Relaxed point defects in Mg2InSbN4 (Pmn21)

Each is one defect in a periodic cell, named by the atoms that it adds and removes. Nearby atoms may have rearranged, and its site needn't be the most stable one. Unless it was free, the lattice is the bulk crystal's, which may come from another functional.

One interstitial H atom (HIn8Mg16N32Sb8, charge +1), loosely relaxed in r2SCAN:
65
Lattice="6.8313 5.9434 -5.4865 6.8313 -5.9434 -5.4865 -6.8313 5.9434 -5.4865" pbc="T T T"
Mg 5.111 4.936 -13.719
N 3.401 3.877 -13.16
N 6.821 4.028 -12.998
N 4.987 6.901 -13.048
Mg 1.801 0.822 -11.104
Mg 5.11 1.01 -10.969
Mg 8.546 1.004 -10.969
Mg 11.993 0.964 -10.953
In 3.421 3.963 -10.991
Sb 6.821 3.984 -11.002
Mg 5.11 6.918 -10.953
Mg 1.709 6.953 -10.969
N 6.827 2.068 -10.419
N -0.009 7.988 -10.406
N 3.338 1.915 -10.257
N 10.297 1.913 -10.255
N 0.124 2.156 -10.331
N 1.61 4.973 -10.326
N 5.214 4.952 -10.307
N 3.421 7.837 -10.228
H 1.114 2.327 -10.056
Sb 10.232 1.961 -8.255
Mg 1.7 -0.998 -8.233
Mg 5.089 -0.98 -8.246
Mg 8.549 -0.978 -8.237
Sb 3.393 1.963 -8.248
In 6.815 1.988 -8.246
Mg -1.73 4.962 -8.219
Mg 1.706 4.964 -8.227
Mg 5.118 4.952 -8.216
In 0 7.926 -8.225
Sb 3.421 7.902 -8.232
In -0.05 1.983 -8.031
N 3.409 -2.065 -7.671
N -3.419 3.87 -7.665
N 3.402 3.881 -7.678
N 1.788 0.978 -7.572
N 5.006 0.988 -7.59
N 8.623 0.991 -7.58
N -1.821 6.935 -7.573
N 1.81 6.928 -7.567
N 6.815 -1.903 -7.536
N 6.827 4.022 -7.507
N -0.01 4.057 -7.501
N 5.053 6.945 -7.549
Sb 6.809 -1.829 -5.556
In 3.393 -1.991 -5.506
Mg 1.707 0.988 -5.472
Mg 5.108 1.014 -5.497
In -3.402 3.915 -5.487
Sb -0.005 4.029 -5.5
In 3.411 3.973 -5.501
Sb 6.825 3.952 -5.513
N -0.012 2.089 -4.97
N 1.602 -0.99 -4.842
N 5.188 -0.968 -4.832
N 3.408 1.933 -4.781
N -5.218 4.909 -4.838
N -1.631 4.977 -4.837
N 1.614 4.977 -4.829
N 5.233 4.953 -4.833
Mg 1.704 -1.016 -2.766
In -0.003 1.994 -2.794
Sb 3.418 1.97 -2.789
N 1.796 0.976 -2.158

One interstitial H atom (HIn8Mg16N32Sb8, charge -1), relaxed in r2SCAN:
65
Lattice="6.8313 5.9434 -5.4865 6.8313 -5.9434 -5.4865 -6.8313 5.9434 -5.4865" pbc="T T T"
Mg 5.118 4.96 -13.716
N 3.417 3.878 -13.148
N 5.033 6.942 -13.092
N 6.828 4.036 -13.028
Mg 1.697 1.01 -10.99
Mg 5.137 1.01 -10.989
Mg 8.524 0.998 -10.957
Mg 11.973 0.998 -10.956
Sb 6.852 3.977 -11.031
Mg 1.714 6.949 -11.004
Mg 5.121 6.949 -11.003
In 3.417 3.994 -10.948
N 0.009 2.075 -10.409
N 6.826 2.074 -10.41
N 1.57 4.966 -10.371
N 5.263 4.966 -10.371
N 3.417 7.934 -10.356
N -0.006 8.018 -10.448
N 3.417 1.923 -10.259
N 10.248 1.902 -10.253
H 3.416 5.904 -9.033
Mg 1.732 -1.048 -8.266
Mg 5.102 -1.049 -8.266
Sb 3.418 1.916 -8.253
Sb 10.249 1.984 -8.261
Mg -1.703 4.951 -8.263
Mg 1.796 5.005 -8.271
Mg 5.037 5.003 -8.271
Sb 3.418 7.71 -8.349
In -0.007 7.942 -8.26
Mg 8.548 -0.984 -8.23
In 0.024 1.995 -8.24
In 6.811 1.996 -8.241
N 3.417 -2.181 -7.759
N -3.414 3.902 -7.694
N 1.806 0.931 -7.596
N 5.03 0.931 -7.596
N 8.634 0.999 -7.607
N 3.417 3.797 -7.63
N -1.804 6.925 -7.594
N 6.838 -1.908 -7.541
N 0.038 4.049 -7.546
N 6.798 4.049 -7.546
N 1.73 6.969 -7.525
N 5.105 6.968 -7.524
In 3.418 -2.041 -5.593
Sb 6.812 -1.967 -5.545
Mg 1.71 0.974 -5.502
Mg 5.125 0.975 -5.502
In 3.417 3.938 -5.483
In -3.414 4.004 -5.508
Sb 0.015 3.997 -5.545
Sb 6.818 3.998 -5.546
N 0.01 2.075 -4.961
N 1.64 -1.007 -4.871
N 5.194 -1.006 -4.87
N -5.243 4.984 -4.867
N -1.586 4.985 -4.867
N 3.417 1.898 -4.762
N 1.619 4.955 -4.833
N 5.214 4.955 -4.832
Mg 1.706 -0.992 -2.777
In 0.009 1.998 -2.773
Sb 3.418 1.961 -2.765
N 1.808 0.982 -2.108
